Relaxed point defects in OsMg17S18 (Pmmm)

Each is one defect in a periodic cell, named by the atoms that it adds and removes. Nearby atoms may have rearranged, and its site needn't be the most stable one. Unless it was free, the lattice is the bulk crystal's, which may come from another functional.

One interstitial Mg atom (Mg52Os3S54, charge +2), loosely relaxed in r2SCAN+rVV10:
109
Lattice="0 -10.9288 0 -11.016 0 0 0 0 -15.4749" pbc="T T T"
S -9.081 -9.39 -15.465
S -1.933 -9.39 -15.465
S -5.507 -5.467 -15.461
S -9.065 -1.554 -15.467
S -1.95 -1.551 -15.467
Os -11.014 -0.003 -15.466
Mg 0 -5.458 -14.545
S 0 -7.303 -13.067
S 0 -3.617 -13.073
S -7.32 -0.001 -13.004
S -3.694 -0.001 -13.004
S 0 -0.001 -13.009
Mg -9.138 -9.165 -12.903
Mg -5.507 -9.161 -12.895
Mg -1.877 -9.165 -12.904
S -7.307 -7.34 -12.906
S -3.708 -7.339 -12.907
Mg -5.508 -5.466 -12.906
S -7.309 -3.597 -12.907
S -3.707 -3.598 -12.906
Mg -9.137 -1.766 -12.905
Mg -5.507 -1.773 -12.898
Mg -1.879 -1.766 -12.906
Mg -8.879 -5.471 -12.767
Mg -2.135 -5.47 -12.767
S -9.191 -1.825 -10.351
S -1.825 -1.824 -10.352
S -9.192 -9.106 -10.35
S -5.508 -9.135 -10.313
S -1.823 -9.107 -10.35
Mg -7.318 -7.315 -10.293
Mg -3.695 -7.315 -10.293
Mg 0.001 -7.294 -10.283
S -9.192 -5.465 -10.329
S -5.507 -5.467 -10.33
S -1.823 -5.466 -10.328
Mg -7.32 -3.618 -10.294
Mg -3.697 -3.618 -10.294
Mg 0 -3.637 -10.283
S -5.508 -1.797 -10.315
Mg -7.345 -0.001 -10.304
Mg -3.67 -0.001 -10.304
Mg 0 -0.002 -10.315
Mg -9.184 -9.113 -7.73
Mg -5.508 -9.119 -7.725
Mg -1.831 -9.113 -7.73
S -7.35 -7.289 -7.734
S -3.665 -7.29 -7.733
S 0 -7.284 -7.73
Mg -9.175 -5.466 -7.698
Mg -5.508 -5.466 -7.724
Mg -1.841 -5.466 -7.698
S -7.35 -3.643 -7.734
S -3.666 -3.643 -7.734
S 0 -3.647 -7.73
Mg -9.183 -1.819 -7.731
Mg -5.508 -1.813 -7.726
Mg -1.832 -1.819 -7.731
S -7.358 -0.002 -7.742
S -3.657 -0.002 -7.742
S 0 -0.002 -7.748
S -5.508 -9.122 -5.152
S -5.507 -1.811 -5.151
Mg -7.336 -0.002 -5.161
Mg -3.679 -0.001 -5.161
Mg 0 -0.002 -5.162
S -9.183 -9.121 -5.139
S -1.832 -9.12 -5.139
Mg -7.337 -7.291 -5.142
Mg -3.677 -7.292 -5.141
Mg 0.001 -7.3 -5.14
S -9.193 -5.466 -5.112
S -5.508 -5.467 -5.139
S -1.823 -5.467 -5.112
Mg -7.337 -3.641 -5.141
Mg -3.679 -3.642 -5.141
Mg -0.001 -3.633 -5.138
S -9.184 -1.813 -5.139
S -1.832 -1.812 -5.139
Mg -9.137 -9.156 -2.599
Mg -1.879 -9.156 -2.599
Mg -5.508 -9.131 -2.575
S -7.339 -7.312 -2.553
S -3.677 -7.312 -2.552
Mg -9.156 -5.467 -2.555
Mg -5.508 -5.467 -2.565
Mg -1.859 -5.466 -2.555
S -7.339 -3.623 -2.552
S -3.678 -3.623 -2.553
Mg -9.134 -1.777 -2.6
Mg -5.508 -1.801 -2.573
Mg -1.882 -1.778 -2.599
S 0 -7.306 -2.489
S -11.015 -3.626 -2.481
S -7.32 0 -2.471
S -3.696 -0.001 -2.471
S 0 -0.004 -2.452
Mg -11.014 -8.043 -0.159
Mg -0.002 -2.866 -0.159
Os -7.303 -10.924 -0.006
Os -3.714 -10.92 -0.006
S -5.511 -9.282 0.001
Mg -7.263 -7.363 -0.008
Mg -3.751 -7.364 -0.008
S -8.957 -5.477 -0.002
S -2.06 -5.475 -0.003
Mg -7.27 -3.58 -0.008
Mg -3.746 -3.579 -0.008
S -5.505 -1.651 0.001

One interstitial Os atom (Mg51Os4S54, charge +2, atomic moments summing to 1.8 μB), loosely relaxed in r2SCAN+rVV10:
109
Lattice="0 -10.9288 0 -11.016 0 0 0 0 -15.4749" pbc="T T T"
Mg 0.001 -3.571 -15.458
S -5.51 -9.331 -15.436
Os -7.363 -0.005 -15.41
Os -3.651 -0.004 -15.409
Os -11.011 -8.819 -14.368
S -11.014 -0.174 -13.014
S -7.307 -0.067 -12.971
S -3.706 -0.066 -12.97
Mg -5.507 -9.147 -12.901
S -7.342 -7.312 -12.948
S -3.674 -7.314 -12.95
Mg -5.508 -5.476 -12.896
Mg -9.142 -5.439 -12.899
Mg -1.875 -5.438 -12.899
S 0 -3.653 -12.93
S -7.333 -3.644 -12.935
S -3.681 -3.644 -12.935
Mg -9.157 -1.861 -12.89
Mg -5.507 -1.855 -12.889
Mg -1.858 -1.86 -12.89
S -0.002 -7.141 -12.805
Mg -8.953 -9.206 -12.715
Mg -2.058 -9.205 -12.716
S -9.181 -9.138 -10.291
S -5.508 -9.125 -10.338
S -1.835 -9.138 -10.291
Mg -7.334 -7.282 -10.297
Mg -3.681 -7.282 -10.297
Mg 0 -7.285 -10.263
S -9.168 -5.467 -10.322
S -5.508 -5.473 -10.34
S -1.849 -5.468 -10.321
Mg -7.343 -3.649 -10.306
Mg -3.673 -3.649 -10.305
Mg -0.001 -3.649 -10.318
S -9.175 -1.822 -10.325
S -5.508 -1.829 -10.324
S -1.841 -1.821 -10.325
Mg -7.326 -0.032 -10.254
Mg -3.691 -0.031 -10.255
Mg 0 -0.037 -10.288
Mg -9.173 -9.12 -7.712
Mg -5.508 -9.112 -7.722
Mg -1.843 -9.119 -7.712
S -7.342 -7.296 -7.731
S -3.674 -7.296 -7.731
S 0 -7.294 -7.735
Mg -9.169 -5.457 -7.738
Mg -5.508 -5.469 -7.73
Mg -1.847 -5.457 -7.738
S -7.335 -3.642 -7.732
S -3.681 -3.642 -7.732
S 0 -3.644 -7.735
Mg -9.177 -1.831 -7.733
Mg -5.508 -1.826 -7.724
Mg -1.839 -1.831 -7.733
S -7.339 -0.005 -7.719
S -3.677 -0.005 -7.719
S 0 -0.007 -7.74
Mg -7.335 -7.29 -5.151
Mg -3.68 -7.29 -5.152
Mg 0 -7.267 -5.201
S -9.168 -5.455 -5.159
S -1.848 -5.455 -5.16
Mg -7.332 -3.635 -5.16
Mg -3.684 -3.635 -5.16
Mg 0 -3.636 -5.153
Mg -7.339 -0.001 -5.154
Mg -3.677 0 -5.154
Mg 0 -0.012 -5.201
S -9.177 -9.125 -5.147
S -5.508 -9.123 -5.118
S -1.838 -9.125 -5.147
S -5.508 -5.47 -5.139
S -9.177 -1.807 -5.142
S -5.508 -1.8 -5.136
S -1.839 -1.807 -5.141
S 0 -7.282 -2.674
Mg -9.173 -9.112 -2.629
Mg -1.843 -9.112 -2.628
Mg -5.508 -5.462 -2.586
Mg -9.131 -5.423 -2.631
Mg -1.885 -5.424 -2.631
S -7.324 -3.617 -2.563
S -3.692 -3.618 -2.562
Mg -9.158 -1.817 -2.597
Mg -5.508 -1.783 -2.581
Mg -1.858 -1.817 -2.596
Mg -5.509 -9.142 -2.542
S -7.342 -7.3 -2.536
S -3.675 -7.3 -2.534
S 0 -3.63 -2.537
S 0 -0.011 -2.502
S -7.349 -0.001 -2.426
S -3.667 0 -2.426
Mg 0 -6.77 -0.339
S -9.074 -9.413 -0.068
S -1.939 -9.412 -0.066
Os -0.002 -0.09 -0.08
Mg -7.321 -7.266 -0.013
Mg -3.697 -7.266 -0.014
S -5.509 -5.478 0.001
S -9.101 -5.355 -0.023
S -1.916 -5.355 -0.024
Mg -7.273 -3.599 -0.024
Mg -3.744 -3.601 -0.024
S -5.505 -1.68 -0.006
S -9.174 -1.649 -0.021
S -1.843 -1.648 -0.021

One interstitial Os atom (Mg51Os4S54, charge +1, atomic moments summing to 0.9 μB), loosely relaxed in r2SCAN+rVV10:
109
Lattice="0 -10.9288 0 -11.016 0 0 0 0 -15.4749" pbc="T T T"
Mg 0.001 -3.549 -15.458
Os -7.371 -10.906 -15.43
Os -3.646 -10.902 -15.426
S -5.511 -9.302 -15.443
Os -10.999 -8.877 -14.289
S 0 -0.152 -13.039
S -7.306 -0.042 -12.985
S -3.706 -0.041 -12.981
Mg -5.506 -9.133 -12.91
S -7.338 -7.294 -12.939
S -3.678 -7.297 -12.942
Mg -5.508 -5.463 -12.903
Mg -9.181 -5.43 -12.906
Mg -1.837 -5.428 -12.907
S -7.337 -3.643 -12.922
S -3.678 -3.643 -12.922
S 0 -3.594 -12.93
Mg -9.15 -1.829 -12.914
Mg -5.507 -1.842 -12.907
Mg -1.865 -1.829 -12.913
S -0.006 -7.112 -12.766
Mg -8.946 -9.175 -12.704
Mg -2.059 -9.173 -12.712
S -9.175 -9.14 -10.277
S -5.509 -9.119 -10.333
S -1.841 -9.14 -10.28
Mg -7.338 -7.273 -10.301
Mg -3.676 -7.275 -10.302
Mg 0 -7.281 -10.289
S -5.507 -5.471 -10.333
S -1.854 -5.45 -10.31
S -9.162 -5.45 -10.311
Mg -7.342 -3.644 -10.313
Mg -3.674 -3.644 -10.313
Mg -0.001 -3.641 -10.325
S -9.172 -1.815 -10.325
S -5.508 -1.819 -10.324
S -1.844 -1.815 -10.325
Mg -7.327 -0.025 -10.266
Mg -3.689 -0.023 -10.268
Mg 0 -0.036 -10.315
Mg -9.175 -9.12 -7.71
Mg -5.508 -9.109 -7.722
Mg -1.841 -9.12 -7.711
S -7.343 -7.294 -7.73
S -3.674 -7.294 -7.731
S 0 -7.293 -7.74
Mg -9.172 -5.455 -7.737
Mg -5.508 -5.469 -7.732
Mg -1.844 -5.455 -7.737
S -7.332 -3.64 -7.731
S -3.683 -3.64 -7.731
S 0 -3.64 -7.732
Mg -9.175 -1.828 -7.737
Mg -5.508 -1.823 -7.721
Mg -1.841 -1.828 -7.737
S -7.336 -0.003 -7.719
S -3.68 -0.003 -7.72
S 0 -0.007 -7.74
Mg 0 -7.271 -5.188
S -9.171 -5.46 -5.155
S -1.846 -5.459 -5.156
Mg -7.331 -3.64 -5.156
Mg -3.685 -3.64 -5.156
S -9.17 -1.817 -5.152
S -1.846 -1.817 -5.152
Mg -0.001 -0.023 -5.186
S -9.178 -9.124 -5.148
S -5.508 -9.121 -5.121
S -1.838 -9.124 -5.147
Mg -7.339 -7.293 -5.145
Mg -3.676 -7.293 -5.145
S -5.508 -5.477 -5.144
Mg -0.001 -3.636 -5.147
S -5.507 -1.802 -5.132
Mg -7.339 -0.002 -5.145
Mg -3.677 -0.001 -5.145
S -0.001 -7.281 -2.656
Mg -9.195 -9.127 -2.616
Mg -1.821 -9.127 -2.611
Mg -5.509 -5.472 -2.578
Mg -9.144 -5.437 -2.605
Mg -1.873 -5.438 -2.606
S -7.323 -3.631 -2.576
S -3.693 -3.632 -2.575
Mg -9.156 -1.819 -2.59
Mg -5.507 -1.788 -2.563
Mg -1.862 -1.819 -2.589
S -0.002 -0.048 -2.555
Mg -5.509 -9.144 -2.534
S -7.346 -7.306 -2.536
S -3.671 -7.307 -2.535
S -0.001 -3.633 -2.537
S -3.669 -10.927 -2.441
S -7.347 -0.001 -2.444
Mg -0.001 -6.849 -0.262
S -9.158 -9.45 -0.109
S -1.852 -9.443 -0.099
Os -0.002 -0.156 -0.116
Mg -7.325 -7.297 -0.008
Mg -3.694 -7.299 -0.009
S -5.509 -5.474 -0.001
S -9.108 -5.369 -0.019
S -1.908 -5.369 -0.02
Mg -7.29 -3.596 -0.022
Mg -3.726 -3.598 -0.022
S -9.126 -1.676 -0.027
S -5.503 -1.687 -0.002
S -1.895 -1.674 -0.025

S in place of one Mg atom (Mg50Os3S55, charge -2), loosely relaxed in r2SCAN+rVV10:
108
Lattice="0 -10.9288 0 -11.016 0 0 0 0 -15.4749" pbc="T T T"
S -9.184 -5.313 -15.456
Mg -3.676 -3.648 -15.463
S -5.349 -1.712 -15.469
S -2.004 -1.71 -15.469
Os -3.681 -10.847 -15.445
Mg -3.679 -7.495 -15.444
Mg -7.324 -3.579 -15.439
Mg -0.03 -3.585 -15.439
Mg -7.301 -7.159 -15.327
Mg -0.052 -7.165 -15.324
S -9.179 -8.422 -14.495
S -7.298 -0.053 -13.068
S -0.053 -0.051 -13.068
S -3.675 -10.851 -12.979
Mg -9.184 -1.702 -12.957
Mg -5.636 -9.086 -12.915
Mg -1.717 -9.086 -12.914
S -3.676 -7.317 -12.938
Mg -9.183 -5.476 -12.865
S -7.346 -3.576 -12.896
S -3.677 -3.6 -12.862
S -0.008 -3.577 -12.897
Mg -5.508 -1.738 -12.921
Mg -1.841 -1.737 -12.922
S -7.171 -7.058 -12.762
S -0.18 -7.058 -12.762
Mg -5.46 -5.381 -12.85
Mg -1.893 -5.381 -12.85
Mg -10.965 -10.868 -10.451
Mg -7.407 -10.869 -10.453
Mg -3.677 -10.897 -10.345
S -9.185 -9.086 -10.262
S -5.513 -9.107 -10.301
S -1.842 -9.105 -10.301
Mg -10.989 -7.281 -10.326
Mg -7.38 -7.282 -10.326
Mg -3.678 -7.277 -10.345
S -9.185 -5.405 -10.26
Mg -7.336 -3.614 -10.335
Mg -3.677 -3.603 -10.275
Mg -0.018 -3.615 -10.335
S -9.185 -1.792 -10.312
S -5.513 -1.775 -10.298
S -1.841 -1.776 -10.298
S -5.477 -5.418 -10.235
S -1.877 -5.418 -10.235
Mg -9.186 -9.115 -7.787
Mg -9.186 -1.807 -7.751
S -3.678 -10.914 -7.707
Mg -5.529 -9.113 -7.735
Mg -1.828 -9.113 -7.735
S -7.344 -7.274 -7.696
S -3.679 -7.303 -7.705
S -0.013 -7.274 -7.696
Mg -9.186 -5.454 -7.713
Mg -5.505 -5.462 -7.714
Mg -1.852 -5.463 -7.714
S -7.345 -3.632 -7.705
S -3.678 -3.622 -7.68
S -0.012 -3.633 -7.705
Mg -5.515 -1.801 -7.734
Mg -1.841 -1.801 -7.733
S -7.343 -0.004 -7.719
S -0.013 -0.004 -7.719
S -9.186 -9.135 -5.175
S -9.186 -1.844 -5.158
Mg -7.339 -0.044 -5.164
Mg -0.017 -0.045 -5.164
S -5.521 -9.13 -5.116
S -1.835 -9.129 -5.116
Mg -7.35 -7.298 -5.114
Mg -3.678 -7.325 -5.125
Mg -0.006 -7.297 -5.114
S -9.187 -5.477 -5.11
S -5.511 -5.495 -5.121
S -1.847 -5.495 -5.12
Mg -3.68 -3.651 -5.13
Mg -7.339 -3.649 -5.131
Mg -0.02 -3.65 -5.131
S -5.497 -1.828 -5.139
S -1.859 -1.829 -5.139
Mg -3.678 -0.006 -5.122
Mg -9.186 -9.131 -2.692
S -7.325 -3.662 -2.561
S -3.677 -3.68 -2.589
S -0.031 -3.663 -2.56
Mg -9.187 -1.854 -2.571
S -7.319 -0.1 -2.56
S -0.039 -0.097 -2.56
Mg -5.545 -9.177 -2.512
Mg -1.814 -9.176 -2.511
S -11.006 -7.325 -2.496
S -7.365 -7.325 -2.498
S -3.678 -7.346 -2.513
Mg -9.185 -5.477 -2.499
Mg -5.511 -5.496 -2.537
Mg -1.845 -5.497 -2.536
Mg -5.491 -1.833 -2.526
Mg -1.866 -1.833 -2.525
S -3.679 -0.009 -2.453
S -9.183 -9.895 -0.374
S -9.189 -1.842 -0.056
Os -11.01 -0.235 -0.094
Os -7.357 -0.243 -0.093
S -5.635 -9.367 -0.006
S -1.721 -9.371 -0.005
S -5.473 -5.455 -0.002
S -1.88 -5.456 -0.002

S in place of one Mg atom (Mg50Os3S55, charge -4), loosely relaxed in r2SCAN+rVV10:
108
Lattice="0 -10.9288 0 -11.016 0 0 0 0 -15.4749" pbc="T T T"
S -2.329 -9.707 -15.473
S -0.823 -7.306 -15.467
Mg -1.389 -8.769 -13.515
Mg -1.647 -5.591 -13.215
S -0.035 -10.896 -12.996
Mg -5.416 -9.158 -13.003
Mg -9.167 -9.094 -12.978
Mg -9.195 -1.78 -12.971
Mg -1.879 -1.813 -12.96
S -3.757 -0.129 -12.997
S -7.382 0 -12.994
S -7.262 -7.309 -12.908
S -3.576 -7.306 -12.926
Mg -9.148 -5.462 -12.944
Mg -5.426 -5.488 -12.94
S -7.367 -3.654 -12.866
S -11.012 -3.625 -12.877
Mg -5.549 -1.826 -12.923
S -3.73 -3.622 -12.832
S -10.812 -7.221 -12.544
Mg -0.024 -10.899 -10.369
Mg -3.598 -7.307 -10.371
Mg -7.338 -0.01 -10.35
Mg -3.645 -0.008 -10.4
S -9.128 -9.155 -10.285
S -5.481 -9.132 -10.349
S -1.835 -9.139 -10.256
Mg -7.33 -7.306 -10.347
S -5.488 -5.496 -10.311
S -9.112 -5.436 -10.254
S -1.832 -5.449 -10.276
Mg -11.01 -3.668 -10.339
Mg -3.665 -3.652 -10.343
Mg -7.329 -3.643 -10.327
S -9.194 -1.804 -10.33
S -5.53 -1.814 -10.294
S -1.825 -1.818 -10.312
Mg -0.007 -7.301 -10.201
Mg -9.143 -9.149 -7.738
Mg -5.473 -9.127 -7.738
Mg -1.85 -9.148 -7.738
S -10.976 -7.291 -7.736
S -7.31 -7.315 -7.738
S -3.671 -7.295 -7.738
Mg -5.487 -5.485 -7.738
Mg -1.844 -5.452 -7.738
Mg -9.13 -5.448 -7.738
S -10.999 -3.633 -7.738
S -7.315 -3.627 -7.738
S -3.678 -3.632 -7.738
Mg -9.176 -1.813 -7.739
Mg -5.501 -1.813 -7.738
Mg -1.824 -1.813 -7.739
S -10.993 -0.016 -7.738
S -7.319 -0.011 -7.739
S -3.682 -0.029 -7.738
Mg -0.006 -7.302 -5.271
S -9.129 -9.155 -5.189
S -1.834 -9.139 -5.22
S -5.489 -5.497 -5.165
S -9.114 -5.437 -5.222
S -1.832 -5.448 -5.198
S -5.531 -1.813 -5.183
S -1.825 -1.817 -5.166
Mg -0.024 -10.899 -5.108
S -5.481 -9.132 -5.127
Mg -7.33 -7.306 -5.13
Mg -3.599 -7.309 -5.106
Mg -11.009 -3.666 -5.139
Mg -3.667 -3.651 -5.136
Mg -7.329 -3.643 -5.149
S -9.193 -1.804 -5.148
Mg -7.338 -0.01 -5.127
Mg -3.644 -0.008 -5.077
S -10.816 -7.216 -2.925
S -7.263 -7.308 -2.569
S -3.576 -7.307 -2.551
S -7.367 -3.654 -2.611
S -11.01 -3.621 -2.602
S -3.73 -3.62 -2.648
Mg -5.549 -1.825 -2.554
S -0.038 -10.892 -2.481
Mg -5.417 -9.158 -2.473
Mg -9.168 -9.092 -2.498
Mg -9.148 -5.46 -2.531
Mg -5.427 -5.488 -2.537
Mg -9.196 -1.777 -2.507
Mg -1.879 -1.811 -2.518
S -3.757 -0.128 -2.48
S -7.384 0.001 -2.483
Mg -1.659 -5.577 -2.283
Mg -1.387 -8.765 -1.952
Os -0.148 -10.873 -0.001
S -5.562 -9.504 -0.001
S -9.146 -9.27 0
Mg -7.493 -7.322 -0.001
Mg -3.258 -7.134 -0.001
S -5.52 -5.585 -0.002
S -9.142 -5.354 -0.001
S -2.195 -4.784 -0.007
Mg -7.319 -3.797 -0.001
Mg -0.009 -3.621 -0.003
Mg -3.948 -3.274 0.001
S -5.881 -1.832 -0.001
S -9.353 -1.575 -0.002
S -1.743 -1.638 -0.002
Os -3.855 -0.431 -0.001
Os -7.466 -0.045 -0.001

S in place of one Mg atom (Mg50Os3S55, charge -3, atomic moments summing to 0.8 μB), loosely relaxed in r2SCAN+rVV10:
108
Lattice="0 -10.9288 0 -11.016 0 0 0 0 -15.4749" pbc="T T T"
Mg -1.523 -8.832 -13.362
S -0.033 -10.856 -13.003
Mg -5.44 -9.167 -13.002
Mg -9.199 -9.05 -12.97
Mg -1.74 -5.469 -12.987
Mg -9.187 -1.769 -12.961
S -3.746 -0.132 -13
S -7.389 -0.002 -12.998
S -7.276 -7.305 -12.919
S -3.593 -7.307 -12.935
Mg -9.174 -5.455 -12.931
Mg -5.448 -5.489 -12.935
S -7.367 -3.656 -12.877
S -11.004 -3.587 -12.863
S -3.694 -3.638 -12.866
Mg -5.554 -1.824 -12.948
Mg -1.857 -1.787 -12.94
S -10.883 -7.177 -12.567
S -5.486 -9.128 -10.358
Mg -3.615 -7.309 -10.362
Mg -7.337 -0.003 -10.353
Mg -3.652 -0.006 -10.387
Mg -0.017 -10.883 -10.349
S -9.134 -9.135 -10.297
S -1.841 -9.128 -10.286
Mg -7.329 -7.295 -10.347
S -5.483 -5.487 -10.323
S -9.114 -5.425 -10.257
S -1.844 -5.429 -10.285
Mg -10.997 -3.644 -10.329
Mg -7.33 -3.635 -10.329
Mg -3.671 -3.632 -10.338
S -9.19 -1.785 -10.329
S -5.523 -1.815 -10.31
S -1.823 -1.804 -10.316
Mg -11.009 -7.285 -10.213
S -10.996 -10.927 -7.738
Mg -9.141 -9.13 -7.738
Mg -5.479 -9.119 -7.738
Mg -1.849 -9.133 -7.738
S -10.99 -7.28 -7.738
S -7.308 -7.302 -7.738
S -3.669 -7.288 -7.738
Mg -5.489 -5.472 -7.738
Mg -9.13 -5.438 -7.738
Mg -1.847 -5.44 -7.738
S -11.003 -3.623 -7.739
S -7.313 -3.617 -7.738
S -3.676 -3.622 -7.739
Mg -9.172 -1.801 -7.738
Mg -5.501 -1.807 -7.738
Mg -1.825 -1.802 -7.738
S -7.318 -0.001 -7.738
S -3.681 -0.016 -7.739
Mg -11.009 -7.285 -5.264
S -9.133 -9.136 -5.179
S -1.84 -9.128 -5.191
S -5.483 -5.487 -5.153
S -9.114 -5.426 -5.22
S -1.844 -5.43 -5.191
S -5.522 -1.815 -5.166
S -1.822 -1.804 -5.16
Mg -0.017 -10.883 -5.128
S -5.485 -9.128 -5.118
Mg -7.329 -7.295 -5.13
Mg -3.615 -7.309 -5.114
Mg -10.997 -3.644 -5.148
Mg -7.33 -3.635 -5.148
Mg -3.671 -3.632 -5.139
S -9.19 -1.786 -5.148
Mg -7.337 -0.004 -5.124
Mg -3.652 -0.005 -5.089
S -10.882 -7.177 -2.91
S -7.275 -7.305 -2.557
S -7.366 -3.657 -2.6
S -11.003 -3.587 -2.614
S -3.694 -3.638 -2.61
S -0.035 -10.855 -2.474
Mg -5.44 -9.167 -2.474
Mg -9.199 -9.05 -2.507
S -3.593 -7.307 -2.541
Mg -9.174 -5.455 -2.546
Mg -5.447 -5.49 -2.542
Mg -1.74 -5.469 -2.489
Mg -9.187 -1.769 -2.517
Mg -5.555 -1.824 -2.53
Mg -1.857 -1.786 -2.537
S -3.748 -0.133 -2.477
S -7.39 -0.002 -2.478
Mg -1.521 -8.83 -2.112
Os -0.126 -10.753 -0.001
S -2.388 -9.716 0
S -5.564 -9.59 -0.001
S -9.071 -9.302 -0.001
S -0.698 -7.646 -0.001
Mg -7.492 -7.288 -0.001
Mg -3.181 -7.235 -0.001
S -5.463 -5.619 -0.001
S -9.148 -5.362 -0.001
S -1.993 -5.012 -0.001
Mg -7.265 -3.865 -0.001
Mg -10.988 -3.619 -0.001
Mg -3.818 -3.422 -0.001
S -5.837 -1.922 -0.001
S -1.714 -1.628 -0.001
S -9.424 -1.548 -0.002
Os -3.856 -0.473 -0.001
Os -7.464 -0.111 -0.001

S in place of one Os atom (Mg51Os2S55, charge +2), loosely relaxed in r2SCAN+rVV10:
108
Lattice="0 -10.9288 0 -11.016 0 0 0 0 -15.4749" pbc="T T T"
Mg 0.001 -7.132 -15.462
Mg -7.335 -3.657 -15.462
Mg -3.684 -3.658 -15.463
Mg -11.012 -3.578 -15.463
S -5.518 -1.569 -15.472
S -7.358 -10.927 -13.018
S -3.67 -10.926 -13.018
S -7.359 -7.327 -12.971
S -3.672 -7.323 -12.968
S -0.005 -7.324 -12.971
Mg -1.824 -9.155 -12.853
Mg -5.515 -9.143 -12.896
Mg -9.175 -5.462 -12.895
Mg -5.513 -5.466 -12.871
Mg -1.851 -5.462 -12.894
S -7.33 -3.655 -12.904
S -3.695 -3.652 -12.906
S -0.005 -3.647 -12.942
Mg -9.192 -1.807 -12.927
Mg -5.515 -1.816 -12.896
Mg -1.833 -1.807 -12.925
S -0.006 -0.007 -12.891
Mg -9.205 -9.158 -12.849
Mg -0.005 -0.012 -10.366
S -9.172 -9.105 -10.32
S -5.513 -9.126 -10.334
S -1.854 -9.105 -10.321
Mg -7.348 -7.296 -10.323
Mg -3.678 -7.294 -10.324
Mg -0.005 -7.291 -10.321
S -9.189 -5.476 -10.336
S -5.513 -5.485 -10.318
S -1.837 -5.475 -10.336
Mg -7.348 -3.644 -10.328
Mg -3.678 -3.644 -10.328
Mg -0.005 -3.635 -10.331
S -9.171 -1.825 -10.338
S -5.513 -1.805 -10.329
S -1.854 -1.824 -10.337
Mg -7.354 -0.007 -10.307
Mg -3.672 -0.007 -10.306
Mg -9.177 -9.101 -7.758
Mg -1.849 -9.1 -7.758
Mg -9.179 -1.828 -7.755
Mg -1.846 -1.829 -7.755
S -0.005 0 -7.802
Mg -5.513 -9.111 -7.741
S -7.351 -7.292 -7.731
S -3.675 -7.292 -7.731
S -0.005 -7.291 -7.731
Mg -9.186 -5.467 -7.741
Mg -5.512 -5.469 -7.738
Mg -1.839 -5.466 -7.741
S -7.352 -3.641 -7.726
S -3.673 -3.641 -7.727
S -0.004 -3.637 -7.728
Mg -5.513 -1.82 -7.739
S -7.353 -0.001 -7.732
S -3.672 -0.001 -7.732
Mg -0.004 -10.921 -5.35
Mg -7.339 -7.283 -5.171
Mg -3.684 -7.282 -5.17
Mg -0.004 -7.278 -5.159
S -5.512 -5.476 -5.157
Mg -7.344 -3.641 -5.155
Mg -3.68 -3.64 -5.155
Mg -7.345 -0.002 -5.177
Mg -3.68 -0.002 -5.179
S -9.201 -9.126 -5.143
S -5.512 -9.12 -5.133
S -1.822 -9.127 -5.139
S -9.188 -5.47 -5.126
S -1.836 -5.469 -5.126
Mg -0.004 -3.636 -5.147
S -9.21 -1.778 -5.097
S -5.512 -1.801 -5.132
S -1.814 -1.779 -5.097
Mg -9.111 -9.061 -2.64
Mg -5.512 -9.137 -2.579
Mg -1.912 -9.06 -2.631
Mg -9.177 -5.455 -2.573
Mg -5.511 -5.455 -2.613
Mg -1.846 -5.455 -2.574
S -7.314 -3.657 -2.577
S -3.707 -3.655 -2.576
Mg -5.512 -1.802 -2.568
S -7.367 -10.917 -2.469
S -3.655 -10.917 -2.467
S -7.333 -7.295 -2.529
S -3.694 -7.293 -2.531
S -0.004 -7.344 -2.494
S -0.005 -3.63 -2.529
Mg -9.116 -1.876 -2.528
Mg -1.905 -1.875 -2.529
S 0.001 -10.897 -2.356
S -11.005 -10.548 -0.282
Os -7.409 -10.887 -0.006
Os -3.615 -10.89 -0.005
S -9.064 -9.343 -0.017
S -5.513 -9.329 -0.011
S -1.99 -9.323 -0.012
Mg -7.26 -7.204 -0.003
Mg -3.755 -7.198 -0.002
S -9.164 -5.48 -0.008
S -1.854 -5.475 -0.008
S -5.511 -5.418 -0.008
S -8.986 -1.828 -0.003
S -2.037 -1.819 -0.002
